Relaxed surfaces of MnO (Fm-3m)

Miller indices refer to the conventional cell with roughly a = 4.4 Å. A slab's termination, or an adsorbate's site, needn't be the most stable one. Unless it was free, the lattice is the bulk crystal's, which may come from another functional.

A (100) slab with O2H added as an adsorbate (1 H, 16 Mn and 18 O atoms, net moment 1 μB), relaxed in r2SCAN+U with the first 8 atoms held:
35
Lattice="-6.3237 0 0 -3.1618 -6.2397 0 0 0 20.9417" pbc="T T F"
Mn -7.909 -4.728 5.927
Mn -4.749 -4.725 5.928
O -6.326 -3.157 5.909
O -3.166 -3.155 5.912
Mn -4.745 -1.608 5.926
Mn -1.583 -1.608 5.926
O -6.327 -0.036 5.911
O -3.168 -0.036 5.911
Mn -6.327 -6.224 8.11
Mn -3.162 -6.225 8.108
O -7.917 -4.658 8.114
O -4.729 -4.66 8.116
Mn -6.323 -3.11 8.108
Mn -3.163 -3.119 8.108
O -4.731 -1.563 8.115
O -1.598 -1.564 8.106
O -6.315 -6.194 10.315
O -3.162 -6.16 10.29
Mn -7.873 -4.634 10.349
O -6.325 -3.079 10.293
Mn -4.762 -1.493 10.329
Mn -1.581 -1.487 10.302
Mn -4.765 -4.641 10.352
O -3.173 -3.075 10.491
O -1.784 -1.596 12.404
Mn -3.087 -6.015 12.489
O -7.673 -4.669 12.513
O -4.486 -4.483 12.503
Mn -6.363 -3.014 12.527
Mn -3.194 -2.971 12.525
O -4.994 -1.42 12.463
Mn -3.199 -0.03 12.653
O -3.227 -2.751 14.397
O -3.261 -1.334 14.706
H -4.185 -1.249 14.985

A (100) slab with O2H added as an adsorbate (1 H, 16 Mn and 18 O atoms, net moment 1 μB), relaxed in r2SCAN+U with the first 8 atoms held:
35
Lattice="-6.3237 0 0 -3.1618 -6.2397 0 0 0 20.9417" pbc="T T F"
Mn -7.909 -4.728 5.927
Mn -4.749 -4.725 5.928
O -6.326 -3.157 5.909
O -3.166 -3.155 5.912
Mn -4.745 -1.608 5.926
Mn -1.583 -1.608 5.926
O -6.327 -0.036 5.911
O -3.168 -0.036 5.911
Mn -6.324 -6.232 8.109
Mn -3.165 -6.232 8.117
O -7.92 -4.66 8.11
O -4.726 -4.659 8.121
Mn -6.319 -3.109 8.107
Mn -3.166 -3.112 8.098
O -4.734 -1.563 8.118
O -1.597 -1.57 8.107
O -6.312 -6.212 10.288
O -3.173 -6.176 10.308
Mn -7.872 -4.621 10.304
O -6.322 -3.068 10.308
Mn -1.566 -1.503 10.321
Mn -4.762 -4.629 10.354
Mn -4.78 -1.522 10.354
O -3.171 -3.058 10.504
O -7.684 -4.687 12.408
Mn -3.088 -6.03 12.522
O -4.491 -4.472 12.519
Mn -3.097 -3.05 12.54
O -1.837 -1.54 12.456
O -4.965 -1.423 12.527
Mn -3.237 -0.023 12.501
Mn -6.324 -3.05 12.656
O -2.819 -3.274 14.392
O -7.743 -3.078 14.71
H -1.445 -2.188 15.088

A (100) slab with O2H added as an adsorbate (1 H, 16 Mn and 18 O atoms, net moment 1 μB), relaxed in r2SCAN+U with the first 8 atoms held:
35
Lattice="-6.3237 0 0 -3.1618 -6.2397 0 0 0 20.9417" pbc="T T F"
Mn -7.909 -4.728 5.927
Mn -4.749 -4.725 5.928
O -6.326 -3.157 5.909
O -3.166 -3.155 5.912
Mn -4.745 -1.608 5.926
Mn -1.583 -1.608 5.926
O -6.327 -0.036 5.911
O -3.168 -0.036 5.911
Mn -6.329 -6.227 8.11
Mn -3.165 -6.228 8.108
O -7.919 -4.663 8.115
O -4.732 -4.663 8.116
Mn -6.326 -3.114 8.108
Mn -3.165 -3.122 8.106
O -4.734 -1.565 8.115
O -1.601 -1.567 8.106
O -6.32 -6.203 10.312
O -3.169 -6.168 10.293
Mn -7.876 -4.64 10.349
Mn -4.768 -4.646 10.349
O -6.328 -3.083 10.296
Mn -4.767 -1.499 10.326
Mn -1.586 -1.492 10.305
O -3.173 -3.08 10.497
O -1.785 -1.596 12.41
Mn -3.101 -6.031 12.491
O -7.688 -4.674 12.514
O -4.492 -4.487 12.508
Mn -6.361 -3.026 12.53
Mn -3.19 -2.979 12.533
O -4.994 -1.425 12.462
Mn -3.216 -0.045 12.656
O -3.237 -2.765 14.407
O -3.237 -1.346 14.723
H -4.138 -1.255 15.065

A (100) slab (16 Mn and 16 O atoms), relaxed in r2SCAN+U with the first 8 atoms held:
32
Lattice="-6.3237 0 0 -3.1618 -6.2397 0 0 0 20.9417" pbc="T T F"
Mn -7.909 -4.728 5.927
Mn -4.749 -4.725 5.928
O -6.326 -3.157 5.909
O -3.166 -3.155 5.912
Mn -4.745 -1.608 5.926
Mn -1.583 -1.608 5.926
O -6.327 -0.036 5.911
O -3.168 -0.036 5.911
Mn -6.328 -6.235 8.109
Mn -3.165 -6.235 8.108
O -7.908 -4.675 8.115
O -4.747 -4.676 8.115
Mn -6.327 -3.114 8.109
Mn -3.165 -3.115 8.109
O -4.747 -1.556 8.115
O -1.584 -1.556 8.115
O -6.327 -6.197 10.329
O -3.166 -6.197 10.329
Mn -7.908 -4.638 10.336
Mn -4.746 -4.639 10.336
O -6.327 -3.077 10.329
O -3.166 -3.077 10.329
Mn -4.746 -1.519 10.336
Mn -1.584 -1.519 10.337
Mn -6.327 -6.138 12.519
Mn -3.165 -6.138 12.519
O -7.908 -4.59 12.533
O -4.746 -4.59 12.534
Mn -6.327 -3.019 12.519
Mn -3.165 -3.019 12.519
O -4.747 -1.47 12.534
O -1.585 -1.47 12.533
